Relaxed structures from a DFT study of interstitial H at the Si core of the basal 90° Shockley partial in SiC (P63mc)

They can include metastable forms and reference structures, such as a clean host or a free molecule. Learned potentials proposed many of the starting structures, and made any amorphous part.

The host after the guest has left (448 C and 448 Si atoms), relaxed in r2SCAN:
896
Lattice="19.5304 -20.1947 -1.4829 17.7455 20.1947 1.5496 0 0 12.3107" pbc="T T T"
C 7.018 -2.979 -0.081
Si 5.34 -2.252 -0.097
C 19.099 -17.971 -0.018
Si 20.899 -17.345 -0.023
C 20.982 -15.45 -0.001
C 15.677 -15.435 0.006
Si 17.455 -14.806 0.006
Si 22.775 -14.825 0.002
C 17.497 -12.911 0.023
C 22.816 -12.919 0.026
Si 15.732 -12.284 0.026
Si 21.043 -12.283 0.026
Si 26.391 -12.315 0.047
C 10.431 -10.422 0.032
C 15.738 -10.402 0.041
C 21.058 -10.386 0.042
Si 13.966 -9.785 0.041
Si 19.278 -9.757 0.044
Si 24.625 -9.744 0.049
C 8.654 -7.953 0.01
C 29.986 -7.841 0.049
Si 10.427 -7.359 0.042
C 31.828 -5.326 0.033
Si 6.942 -4.852 -0.028
Si 28.191 -4.587 0.042
C 33.744 -2.813 0.008
C 28.177 -2.614 0.019
Si 31.973 -2.16 0
C 26.403 -10.397 0.052
C 13.948 -7.904 0.056
C 19.26 -7.859 0.059
C 24.624 -7.825 0.06
Si 15.703 -7.26 0.062
Si 21.033 -7.223 0.062
Si 26.408 -7.174 0.067
C 10.419 -5.51 0.064
C 15.653 -5.375 0.082
C 20.983 -5.33 0.077
C 26.393 -5.248 0.081
Si 12.146 -4.821 0.085
Si 17.402 -4.725 0.083
Si 22.754 -4.68 0.082
C 12.09 -2.935 0.129
C 17.286 -2.832 0.1
C 22.639 -2.787 0.103
Si 15.487 -2.218 0.115
Si 20.796 -2.175 0.095
Si 26.216 -2.064 0.124
C 15.255 -0.333 0.141
C 20.527 -0.296 0.085
Si 18.742 0.328 0.097
Si 23.945 0.37 0.116
Si 10.327 -2.408 0.156
Si 13.428 0.277 0.192
C 25.725 -0.229 0.278
C 9.901 -0.575 0.452
C 8.313 -0.559 1.103
Si 7.896 -2.391 1.445
C 2.935 -0.317 1.423
C 29.477 -0.21 1.424
Si 4.762 0.294 1.373
C 4.938 2.185 1.437
Si 6.778 2.768 1.442
Si 18.24 -17.335 1.523
C 23.656 -15.47 1.537
C 18.325 -15.443 1.54
Si 14.817 -14.796 1.548
Si 20.108 -14.811 1.541
Si 7.773 -7.35 1.543
C 7.786 -5.494 1.525
C 4.444 -2.874 1.454
C 31.021 -2.772 1.543
Si 2.72 -2.212 1.459
Si 34.678 -2.189 1.542
Si 29.227 -2.101 1.529
C 34.878 -0.295 1.514
Si 36.682 0.332 1.518
Si 31.344 0.378 1.491
C 31.556 2.26 1.538
Si 33.34 2.87 1.541
C 6.82 4.676 1.497
Si 10.437 10.429 1.543
C 15.807 12.308 1.536
C 21.105 12.288 1.539
Si 17.591 12.933 1.533
Si 22.878 12.889 1.54
Si 12.252 12.965 1.532
C 17.653 14.825 1.514
C 22.915 14.766 1.517
Si 14.11 15.481 1.512
Si 19.443 15.454 1.508
C 19.562 17.351 1.478
Si 17.818 17.996 1.483
C 14.85 -12.908 1.562
C 20.152 -12.911 1.561
C 25.49 -12.944 1.579
Si 13.087 -12.283 1.563
Si 18.383 -12.283 1.563
Si 23.715 -12.292 1.57
C 13.089 -10.414 1.575
C 18.393 -10.393 1.579
C 23.731 -10.385 1.584
Si 11.316 -9.811 1.573
Si 16.618 -9.766 1.581
Si 27.297 -9.751 1.594
Si 21.95 -9.747 1.584
C 11.308 -7.949 1.582
C 16.596 -7.875 1.598
C 21.942 -7.839 1.598
C 27.307 -7.824 1.598
Si 13.06 -7.301 1.596
Si 18.361 -7.239 1.601
Si 23.723 -7.195 1.602
Si 29.097 -7.194 1.584
C 13.027 -5.426 1.619
C 18.306 -5.35 1.618
C 23.691 -5.286 1.618
C 29.121 -5.276 1.567
Si 9.549 -4.918 1.604
Si 14.76 -4.753 1.625
Si 20.066 -4.705 1.619
Si 30.943 -4.677 1.569
Si 25.479 -4.618 1.641
C 19.944 -2.811 1.635
Si 18.131 -2.196 1.64
C 23.083 -0.268 1.621
Si 21.342 0.349 1.625
C 10.509 2.083 1.649
C 15.931 2.203 1.642
C 21.213 2.245 1.618
Si 12.302 2.767 1.644
Si 17.691 2.842 1.627
Si 22.935 2.93 1.611
Si 28.131 2.94 1.573
C 12.236 4.67 1.603
C 17.609 4.73 1.604
C 22.898 4.799 1.594
C 28.161 4.813 1.573
Si 8.627 5.286 1.562
Si 14.019 5.33 1.6
Si 19.372 5.374 1.599
Si 24.652 5.439 1.604
Si 29.93 5.421 1.563
C 8.637 7.217 1.556
C 13.993 7.237 1.578
C 19.338 7.265 1.581
C 24.64 7.307 1.586
C 29.947 7.298 1.574
Si 12.206 7.86 1.57
Si 17.558 7.883 1.577
Si 22.866 7.902 1.581
Si 28.179 7.913 1.577
C 12.212 9.771 1.553
C 17.553 9.773 1.559
C 22.859 9.773 1.566
Si 15.78 10.407 1.554
Si 21.091 10.402 1.559
Si 26.401 10.378 1.572
C 9.564 -3.088 1.667
C 14.658 -2.86 1.654
C 25.418 -2.685 1.705
Si 12.873 -2.261 1.678
Si 23.495 -2.122 1.652
C 17.914 -0.311 1.652
Si 16.102 0.31 1.672
C 26.38 2.353 1.657
C 12.579 -0.379 1.759
Si 10.707 0.184 1.891
Si 26.027 0.541 1.975
Si 7.495 0.207 2.752
C 5.623 -0.359 2.883
Si 6.941 -4.851 3.049
C 7.017 -2.978 2.997
Si 5.339 -2.252 2.98
C 32.228 -0.273 3.018
Si 2.075 0.322 2.97
Si 34.031 0.343 3.047
Si 28.798 0.398 3.048
C 7.685 2.105 2.971
C 2.24 2.214 2.993
Si 4.055 2.827 2.984
Si 5.93 5.333 3.038
Si 22.077 15.424 3.047
Si 16.788 15.465 3.049
C 16.904 17.363 3.026
C 19.102 -17.97 3.059
Si 20.9 -17.344 3.054
C 15.687 -15.429 3.082
C 20.983 -15.449 3.076
Si 17.46 -14.803 3.082
Si 22.776 -14.825 3.08
C 17.5 -12.909 3.099
C 22.817 -12.918 3.104
Si 15.735 -12.281 3.101
Si 21.044 -12.282 3.103
Si 26.391 -12.315 3.125
C 10.431 -10.419 3.11
C 15.739 -10.4 3.116
C 21.059 -10.384 3.119
C 26.404 -10.397 3.13
Si 13.966 -9.784 3.117
Si 19.279 -9.756 3.121
Si 24.626 -9.743 3.126
C 8.653 -7.952 3.088
C 13.948 -7.904 3.132
C 19.262 -7.858 3.136
C 24.629 -7.824 3.137
C 29.985 -7.839 3.132
Si 10.426 -7.359 3.12
Si 15.703 -7.26 3.139
Si 21.035 -7.22 3.139
Si 26.415 -7.181 3.141
C 10.419 -5.509 3.142
C 31.83 -5.33 3.113
Si 28.249 -4.648 3.123
C 28.32 -2.753 3.106
C 33.752 -2.818 3.087
Si 31.985 -2.164 3.079
Si 23.954 0.533 3.055
C 34.199 2.233 3.072
C 28.955 2.29 3.105
Si 9.544 2.691 3.14
Si 30.727 2.897 3.088
C 9.527 4.625 3.119
C 14.933 4.71 3.145
C 20.267 4.749 3.144
C 30.789 4.781 3.1
Si 11.32 5.294 3.132
Si 16.706 5.356 3.14
Si 22.019 5.402 3.143
Si 27.296 5.456 3.111
C 11.312 7.217 3.111
C 16.672 7.254 3.119
C 21.992 7.283 3.124
C 27.295 7.319 3.113
Si 9.533 7.862 3.096
Si 14.886 7.871 3.114
Si 20.217 7.892 3.119
Si 25.52 7.914 3.121
C 9.542 9.783 3.084
C 14.887 9.77 3.096
C 20.209 9.774 3.101
C 25.515 9.774 3.112
Si 13.11 10.411 3.089
Si 18.44 10.407 3.095
Si 23.741 10.389 3.103
C 13.136 12.321 3.074
C 18.463 12.302 3.075
C 23.745 12.262 3.084
Si 14.928 12.941 3.071
Si 20.24 12.922 3.073
C 14.987 14.838 3.054
C 20.296 14.81 3.051
C 15.653 -5.375 3.16
C 20.986 -5.327 3.154
C 26.422 -5.262 3.152
Si 12.146 -4.821 3.162
Si 17.401 -4.725 3.16
Si 22.757 -4.673 3.158
C 12.09 -2.936 3.207
C 17.285 -2.832 3.179
C 22.639 -2.781 3.177
Si 10.326 -2.409 3.234
Si 15.487 -2.218 3.194
Si 20.804 -2.173 3.175
Si 26.525 -2.092 3.202
C 15.255 -0.334 3.221
C 20.563 -0.291 3.19
Si 18.76 0.33 3.192
C 13.243 2.169 3.196
C 18.593 2.222 3.171
C 23.782 2.386 3.164
Si 15.015 2.818 3.177
Si 20.341 2.864 3.162
Si 25.534 2.992 3.188
C 25.536 4.846 3.151
C 27.038 -0.242 3.31
Si 13.428 0.277 3.271
C 9.9 -0.575 3.53
C 8.313 -0.559 4.181
C 4.443 -2.873 4.531
Si 7.896 -2.391 4.522
Si 2.719 -2.212 4.537
C 2.934 -0.316 4.5
C 29.711 -0.241 4.526
Si 4.761 0.294 4.45
C 4.938 2.185 4.514
Si 6.778 2.768 4.52
C 18.009 19.892 4.537
Si 18.246 -17.332 4.602
C 23.657 -15.469 4.615
C 18.328 -15.44 4.618
Si 14.836 -14.775 4.625
Si 20.11 -14.81 4.619
C 14.86 -12.894 4.64
C 20.153 -12.91 4.638
Si 13.092 -12.276 4.641
Si 18.385 -12.281 4.641
Si 23.715 -12.291 4.648
Si 7.773 -7.349 4.621
C 7.786 -5.494 4.603
C 31.054 -2.791 4.642
Si 34.682 -2.189 4.622
Si 29.283 -2.1 4.63
C 34.883 -0.294 4.591
Si 36.686 0.333 4.595
Si 31.454 0.368 4.578
C 31.587 2.262 4.616
Si 33.359 2.877 4.615
Si 28.155 3.007 4.644
C 6.82 4.676 4.575
C 28.172 4.857 4.642
Si 8.627 5.286 4.64
Si 29.942 5.44 4.641
C 8.638 7.217 4.634
Si 12.206 7.86 4.648
C 12.212 9.772 4.631
C 17.553 9.774 4.637
C 22.859 9.774 4.645
Si 10.437 10.429 4.624
Si 15.78 10.407 4.631
Si 21.091 10.403 4.637
C 15.807 12.308 4.613
C 21.105 12.288 4.616
Si 17.59 12.933 4.611
Si 22.877 12.89 4.617
Si 12.253 12.963 4.611
C 17.653 14.825 4.591
C 22.915 14.766 4.594
Si 14.113 15.479 4.591
Si 19.443 15.454 4.585
C 19.562 17.351 4.556
Si 17.818 17.996 4.56
C 25.49 -12.944 4.657
C 13.091 -10.409 4.653
C 18.394 -10.391 4.656
C 23.731 -10.384 4.661
Si 11.316 -9.81 4.651
Si 16.618 -9.765 4.658
Si 27.297 -9.75 4.673
Si 21.95 -9.746 4.661
C 11.307 -7.948 4.659
C 16.597 -7.875 4.675
C 21.944 -7.838 4.675
C 27.308 -7.823 4.679
Si 13.06 -7.301 4.673
Si 18.361 -7.239 4.678
Si 23.725 -7.193 4.677
Si 29.099 -7.194 4.679
C 13.027 -5.427 4.697
C 18.307 -5.351 4.695
C 23.698 -5.285 4.686
C 29.129 -5.277 4.677
Si 9.549 -4.918 4.682
Si 14.76 -4.753 4.703
Si 20.067 -4.705 4.695
Si 30.956 -4.686 4.658
Si 25.488 -4.616 4.682
C 9.563 -3.088 4.745
C 14.657 -2.861 4.731
C 19.946 -2.813 4.71
C 25.443 -2.683 4.685
Si 18.134 -2.198 4.718
Si 23.555 -2.118 4.679
C 17.918 -0.314 4.731
C 23.32 -0.234 4.675
Si 21.452 0.36 4.703
C 10.509 2.083 4.726
C 15.934 2.203 4.72
C 21.234 2.245 4.706
C 26.41 2.373 4.726
Si 12.302 2.768 4.722
Si 17.694 2.842 4.707
Si 22.953 2.925 4.718
C 12.236 4.67 4.68
C 17.61 4.73 4.683
C 22.906 4.798 4.695
Si 14.019 5.33 4.678
Si 19.373 5.373 4.68
Si 24.655 5.445 4.686
C 13.993 7.237 4.656
C 19.338 7.265 4.661
C 24.641 7.312 4.665
C 29.952 7.311 4.651
Si 17.558 7.883 4.656
Si 22.867 7.904 4.662
Si 28.18 7.917 4.653
Si 26.401 10.38 4.65
Si 12.873 -2.262 4.755
C 12.578 -0.379 4.837
Si 16.105 0.31 4.75
Si 10.706 0.184 4.969
Si 26.785 0.561 5.004
Si 7.494 0.207 5.829
C 5.622 -0.358 5.96
Si 2.075 0.323 6.049
Si 28.905 0.564 5.995
C 7.685 2.105 6.049
C 19.104 -17.969 6.139
Si 20.901 -17.343 6.133
Si 6.941 -4.851 6.127
C 7.017 -2.978 6.075
Si 5.339 -2.252 6.058
C 32.278 -0.274 6.118
Si 34.057 0.345 6.138
C 2.24 2.215 6.071
Si 4.055 2.828 6.062
Si 5.93 5.333 6.115
C 14.988 14.836 6.133
C 20.296 14.81 6.129
Si 22.077 15.425 6.124
Si 16.789 15.464 6.128
C 16.907 17.362 6.105
C 15.691 -15.425 6.16
C 20.983 -15.449 6.154
Si 17.463 -14.801 6.161
Si 22.776 -14.824 6.158
C 17.502 -12.907 6.177
C 22.817 -12.918 6.181
Si 15.738 -12.276 6.181
Si 21.044 -12.282 6.18
Si 26.391 -12.314 6.203
C 10.431 -10.418 6.188
C 15.74 -10.397 6.195
C 21.058 -10.385 6.196
C 26.403 -10.396 6.208
Si 13.966 -9.782 6.196
Si 19.279 -9.755 6.199
Si 24.625 -9.743 6.204
C 8.653 -7.951 6.166
C 13.948 -7.903 6.211
C 19.262 -7.857 6.214
C 24.627 -7.823 6.214
C 29.987 -7.841 6.218
Si 10.426 -7.359 6.198
Si 15.703 -7.26 6.217
Si 21.036 -7.22 6.216
Si 26.411 -7.172 6.216
C 10.419 -5.509 6.22
C 15.653 -5.376 6.237
C 20.99 -5.325 6.228
C 31.835 -5.332 6.201
C 26.401 -5.244 6.225
Si 12.146 -4.821 6.24
Si 17.402 -4.726 6.237
Si 22.764 -4.671 6.225
Si 28.205 -4.588 6.2
C 22.666 -2.769 6.225
C 33.763 -2.821 6.171
C 28.206 -2.614 6.177
Si 20.822 -2.176 6.238
Si 32.002 -2.162 6.167
C 20.61 -0.293 6.244
C 18.6 2.22 6.247
C 34.209 2.237 6.152
C 23.857 2.278 6.246
C 29.032 2.417 6.167
Si 9.544 2.691 6.218
Si 20.347 2.86 6.243
Si 30.781 2.952 6.16
C 9.527 4.625 6.197
C 14.933 4.71 6.222
C 20.269 4.747 6.223
C 25.541 4.836 6.222
C 30.819 4.822 6.174
Si 11.32 5.294 6.21
Si 16.706 5.356 6.217
Si 22.02 5.402 6.227
Si 27.297 5.465 6.188
C 11.312 7.217 6.189
C 16.671 7.254 6.197
C 21.991 7.283 6.205
C 27.294 7.325 6.191
Si 9.533 7.862 6.174
Si 14.886 7.871 6.192
Si 20.217 7.893 6.198
Si 25.52 7.917 6.2
C 9.542 9.783 6.164
C 14.887 9.77 6.174
C 20.209 9.775 6.179
C 25.514 9.776 6.191
Si 13.11 10.411 6.168
Si 18.44 10.408 6.173
Si 23.741 10.391 6.181
C 13.136 12.321 6.154
C 18.463 12.302 6.153
C 23.745 12.263 6.162
Si 14.928 12.941 6.15
Si 20.239 12.922 6.151
C 12.089 -2.936 6.285
C 17.284 -2.834 6.255
Si 10.326 -2.409 6.312
Si 15.487 -2.22 6.271
Si 26.262 -2.072 6.275
C 15.254 -0.335 6.296
Si 13.427 0.277 6.348
Si 18.783 0.329 6.256
Si 24.082 0.39 6.277
C 13.243 2.169 6.273
Si 15.015 2.818 6.254
Si 25.561 2.974 6.259
C 25.873 -0.225 6.411
C 9.899 -0.575 6.607
C 8.312 -0.559 7.259
C 29.658 -0.199 7.545
Si 4.761 0.294 7.529
C 4.443 -2.873 7.609
Si 7.896 -2.391 7.6
Si 2.72 -2.212 7.615
C 2.933 -0.316 7.579
Si 31.438 0.38 7.636
C 4.938 2.185 7.592
Si 6.777 2.768 7.598
C 19.562 17.351 7.634
Si 17.819 17.996 7.639
C 18.009 19.893 7.617
Si 18.244 -17.333 7.682
C 23.656 -15.469 7.693
C 18.327 -15.441 7.697
Si 14.831 -14.78 7.702
Si 20.11 -14.81 7.697
C 14.857 -12.897 7.717
C 20.153 -12.91 7.716
C 25.49 -12.944 7.735
Si 13.092 -12.276 7.721
Si 18.385 -12.281 7.719
Si 23.715 -12.292 7.725
C 13.091 -10.409 7.733
C 18.393 -10.392 7.734
C 23.73 -10.385 7.739
Si 11.316 -9.811 7.73
Si 16.618 -9.765 7.738
Si 21.948 -9.749 7.739
Si 27.296 -9.747 7.75
C 11.307 -7.948 7.738
Si 7.773 -7.349 7.699
Si 29.092 -7.177 7.75
C 7.786 -5.494 7.681
C 29.11 -5.244 7.742
Si 30.942 -4.669 7.732
C 31.02 -2.768 7.709
Si 34.686 -2.189 7.703
Si 29.233 -2.056 7.686
C 34.894 -0.294 7.681
Si 36.691 0.333 7.679
C 31.594 2.272 7.691
Si 33.365 2.881 7.695
Si 28.168 3.024 7.712
C 6.82 4.676 7.653
C 28.176 4.871 7.719
Si 8.626 5.286 7.718
Si 29.948 5.449 7.715
C 8.637 7.217 7.712
C 13.993 7.237 7.733
C 19.337 7.264 7.738
C 24.642 7.305 7.741
C 29.955 7.318 7.729
Si 12.206 7.86 7.726
Si 17.558 7.883 7.733
Si 22.868 7.903 7.739
Si 28.18 7.919 7.732
C 12.213 9.771 7.71
C 17.553 9.773 7.715
C 22.86 9.774 7.722
Si 10.437 10.429 7.705
Si 15.78 10.406 7.71
Si 21.092 10.402 7.714
Si 26.401 10.381 7.728
C 15.807 12.308 7.692
C 21.105 12.288 7.694
Si 17.591 12.933 7.689
Si 22.877 12.89 7.695
Si 12.255 12.963 7.694
C 17.653 14.825 7.67
C 22.915 14.766 7.672
Si 14.117 15.477 7.673
Si 19.443 15.454 7.664
C 16.596 -7.874 7.753
C 21.938 -7.844 7.753
C 27.305 -7.816 7.755
Si 13.06 -7.301 7.752
Si 18.361 -7.24 7.755
Si 23.717 -7.201 7.755
C 13.027 -5.427 7.775
C 18.308 -5.351 7.771
C 23.68 -5.299 7.765
Si 9.549 -4.918 7.76
Si 14.76 -4.754 7.78
Si 20.069 -4.707 7.769
Si 25.462 -4.639 7.776
C 9.563 -3.088 7.823
C 14.657 -2.861 7.808
C 19.953 -2.813 7.777
C 25.372 -2.739 7.805
Si 12.873 -2.262 7.833
Si 18.138 -2.199 7.789
Si 23.508 -2.143 7.787
C 17.926 -0.314 7.795
C 23.24 -0.264 7.809
Si 16.108 0.309 7.821
Si 21.43 0.348 7.796
C 10.508 2.083 7.803
C 15.934 2.202 7.795
C 21.243 2.238 7.782
C 26.428 2.39 7.799
Si 12.301 2.768 7.799
Si 17.694 2.84 7.782
Si 22.98 2.886 7.784
C 12.235 4.67 7.758
C 17.609 4.729 7.759
C 22.915 4.77 7.762
Si 14.018 5.33 7.755
Si 19.372 5.372 7.756
Si 24.659 5.436 7.759
C 12.577 -0.379 7.913
Si 10.706 0.184 8.046
Si 26.635 0.544 8.027
Si 7.495 0.207 8.907
C 5.623 -0.359 9.038
Si 28.832 0.544 9.019
Si 5.339 -2.252 9.136
Si 2.075 0.323 9.13
C 7.685 2.105 9.127
Si 4.055 2.828 9.14
C 19.099 -17.97 9.219
Si 20.899 -17.344 9.212
C 15.684 -15.429 9.238
C 20.982 -15.45 9.233
Si 17.459 -14.803 9.239
Si 22.776 -14.825 9.236
C 8.654 -7.952 9.244
Si 6.941 -4.851 9.205
C 7.017 -2.978 9.152
C 33.748 -2.816 9.244
Si 31.981 -2.156 9.238
C 32.244 -0.268 9.19
Si 34.04 0.346 9.214
C 2.24 2.215 9.15
C 34.205 2.237 9.232
C 29.001 2.391 9.235
Si 30.763 2.938 9.233
C 30.809 4.812 9.25
Si 5.93 5.333 9.194
C 9.54 9.784 9.242
Si 13.11 10.411 9.247
C 13.137 12.321 9.234
C 18.464 12.302 9.231
C 23.745 12.263 9.239
Si 14.929 12.94 9.229
Si 20.24 12.922 9.229
C 14.99 14.836 9.214
C 20.296 14.81 9.207
Si 22.077 15.425 9.202
Si 16.79 15.464 9.207
C 16.909 17.361 9.185
C 17.499 -12.909 9.255
C 22.816 -12.919 9.259
Si 15.735 -12.28 9.259
Si 21.043 -12.284 9.259
Si 26.391 -12.314 9.281
C 10.431 -10.422 9.267
C 15.739 -10.399 9.274
C 21.057 -10.387 9.275
C 26.403 -10.394 9.286
Si 13.966 -9.784 9.275
Si 19.277 -9.758 9.277
Si 24.624 -9.743 9.282
C 13.948 -7.904 9.289
C 19.259 -7.86 9.292
C 24.623 -7.825 9.292
C 29.982 -7.831 9.289
Si 10.426 -7.359 9.276
Si 15.704 -7.26 9.295
Si 21.031 -7.225 9.294
Si 26.408 -7.175 9.297
C 10.419 -5.51 9.297
C 15.654 -5.376 9.315
C 20.98 -5.333 9.307
C 26.395 -5.254 9.309
C 31.826 -5.324 9.272
Si 12.146 -4.821 9.318
Si 17.403 -4.726 9.314
Si 22.75 -4.685 9.309
Si 28.192 -4.579 9.276
C 17.288 -2.833 9.329
C 22.632 -2.791 9.32
C 28.182 -2.605 9.251
Si 15.488 -2.219 9.346
Si 20.801 -2.18 9.322
C 20.568 -0.298 9.323
Si 18.763 0.327 9.332
C 13.242 2.169 9.349
C 18.596 2.219 9.322
C 23.856 2.269 9.329
Si 9.544 2.691 9.295
Si 15.014 2.818 9.33
Si 20.346 2.859 9.315
Si 25.562 2.972 9.334
C 9.527 4.625 9.275
C 14.932 4.71 9.299
C 20.268 4.745 9.297
C 25.54 4.833 9.299
Si 11.319 5.294 9.288
Si 16.705 5.356 9.293
Si 22.024 5.391 9.295
Si 27.296 5.464 9.267
C 11.311 7.217 9.267
C 16.67 7.254 9.274
C 21.994 7.275 9.278
C 27.294 7.324 9.27
Si 9.532 7.862 9.252
Si 14.885 7.871 9.27
Si 20.218 7.89 9.273
Si 25.52 7.913 9.277
C 14.887 9.77 9.252
C 20.21 9.773 9.256
C 25.514 9.774 9.268
Si 18.441 10.407 9.25
Si 23.742 10.391 9.258
C 12.09 -2.936 9.363
Si 10.326 -2.409 9.39
Si 26.233 -2.07 9.357
C 15.254 -0.334 9.369
Si 13.427 0.277 9.423
Si 24.038 0.378 9.38
C 25.831 -0.216 9.52
C 9.9 -0.575 9.685
C 8.313 -0.559 10.336
C 29.602 -0.201 10.607
Si 4.762 0.294 10.606
C 4.444 -2.874 10.687
Si 7.896 -2.391 10.678
Si 2.72 -2.212 10.693
C 2.935 -0.316 10.657
Si 31.394 0.38 10.707
C 4.938 2.185 10.67
Si 6.778 2.768 10.675
C 6.82 4.676 10.73
C 17.654 14.825 10.748
C 22.915 14.766 10.75
Si 14.111 15.481 10.748
Si 19.443 15.454 10.742
C 19.563 17.351 10.713
Si 17.82 17.996 10.718
C 18.01 19.893 10.7
Si 18.236 -17.336 10.76
C 23.656 -15.47 10.77
C 18.323 -15.443 10.775
Si 14.822 -14.787 10.78
Si 20.107 -14.812 10.775
C 14.854 -12.903 10.795
C 20.151 -12.912 10.795
C 25.49 -12.944 10.812
Si 13.088 -12.284 10.799
Si 18.383 -12.283 10.797
Si 23.715 -12.292 10.803
C 13.089 -10.415 10.811
C 18.393 -10.394 10.813
C 23.73 -10.385 10.817
Si 11.316 -9.812 10.807
Si 16.617 -9.767 10.816
Si 21.947 -9.75 10.817
Si 27.296 -9.747 10.828
C 11.308 -7.949 10.815
C 16.596 -7.876 10.832
C 21.936 -7.845 10.831
C 27.303 -7.817 10.834
Si 7.773 -7.35 10.776
Si 13.06 -7.301 10.829
Si 18.36 -7.24 10.834
Si 23.715 -7.203 10.834
Si 29.09 -7.177 10.825
C 7.786 -5.494 10.758
C 23.676 -5.304 10.847
C 29.105 -5.243 10.815
Si 9.549 -4.918 10.837
Si 30.936 -4.667 10.807
C 31.007 -2.767 10.783
Si 34.677 -2.188 10.778
Si 29.214 -2.061 10.76
C 34.872 -0.293 10.761
Si 36.68 0.333 10.758
C 31.575 2.267 10.767
Si 33.351 2.877 10.772
Si 28.152 3.009 10.791
C 12.236 4.67 10.835
C 17.608 4.73 10.835
C 22.91 4.771 10.837
C 28.171 4.858 10.798
Si 8.626 5.286 10.796
Si 14.019 5.33 10.833
Si 19.371 5.373 10.83
Si 24.657 5.433 10.835
Si 29.942 5.441 10.794
C 8.637 7.217 10.79
C 13.993 7.238 10.811
C 19.337 7.265 10.813
C 24.641 7.303 10.819
C 29.953 7.311 10.806
Si 12.205 7.861 10.804
Si 17.557 7.883 10.81
Si 22.868 7.902 10.813
Si 28.179 7.913 10.812
C 12.211 9.773 10.787
C 17.554 9.773 10.792
C 22.86 9.773 10.798
Si 10.435 10.433 10.78
Si 15.78 10.406 10.787
Si 21.092 10.402 10.792
Si 26.401 10.379 10.806
C 15.808 12.308 10.77
C 21.105 12.287 10.772
Si 17.591 12.933 10.767
Si 22.878 12.89 10.773
Si 12.252 12.968 10.768
C 13.027 -5.427 10.853
C 18.306 -5.352 10.851
Si 14.761 -4.753 10.858
Si 20.065 -4.708 10.85
Si 25.456 -4.642 10.857
C 9.564 -3.088 10.9
C 14.659 -2.86 10.885
C 19.945 -2.816 10.863
C 25.355 -2.743 10.889
Si 12.874 -2.261 10.91
Si 18.131 -2.197 10.87
Si 23.487 -2.15 10.868
C 17.906 -0.314 10.872
C 23.171 -0.276 10.877
Si 16.099 0.309 10.898
Si 21.383 0.346 10.868
C 10.509 2.083 10.881
C 15.93 2.203 10.872
C 21.23 2.239 10.856
C 26.41 2.39 10.882
Si 12.302 2.767 10.877
Si 17.689 2.842 10.857
Si 22.967 2.888 10.858
C 12.58 -0.379 10.991
Si 10.707 0.184 11.123
Si 26.579 0.545 11.135
Si 7.495 0.207 11.985
C 5.624 -0.359 12.116
Si 28.767 0.523 12.102
Si 2.075 0.322 12.205
C 7.685 2.105 12.204
C 2.24 2.214 12.227
Si 4.055 2.827 12.217
C 32.193 -0.268 12.274
Si 34.013 0.345 12.295
C 34.191 2.234 12.31
C 28.983 2.366 12.313
Si 30.743 2.926 12.311
C 30.8 4.8 12.329
Si 5.93 5.333 12.271
C 11.312 7.217 12.344
Si 9.532 7.862 12.329
Si 14.885 7.871 12.347
Si 20.216 7.893 12.35
C 9.54 9.784 12.317
C 14.886 9.77 12.329
C 20.209 9.774 12.333
C 25.515 9.771 12.345
Si 13.11 10.412 12.323
Si 18.441 10.407 12.328
Si 23.742 10.388 12.336
C 13.137 12.322 12.308
C 18.464 12.302 12.309
C 23.745 12.261 12.317
Si 14.928 12.942 12.305
Si 20.24 12.921 12.307
C 14.987 14.838 12.289
C 20.297 14.81 12.285
Si 22.077 15.424 12.28
Si 16.788 15.465 12.283
C 16.904 17.364 12.261
C 13.242 2.169 12.428
C 18.586 2.221 12.397
C 23.829 2.271 12.406
Si 9.544 2.691 12.373
Si 15.014 2.818 12.409
Si 20.333 2.863 12.388
Si 25.541 2.968 12.415
C 9.527 4.625 12.352
C 14.933 4.71 12.377
C 20.264 4.749 12.372
C 25.532 4.828 12.381
Si 11.32 5.294 12.365
Si 16.706 5.356 12.371
Si 22.016 5.404 12.365
Si 27.295 5.444 12.351
C 16.671 7.254 12.352
C 21.99 7.284 12.352
C 27.294 7.311 12.351
Si 25.521 7.91 12.355
C 18.009 19.892 13.773
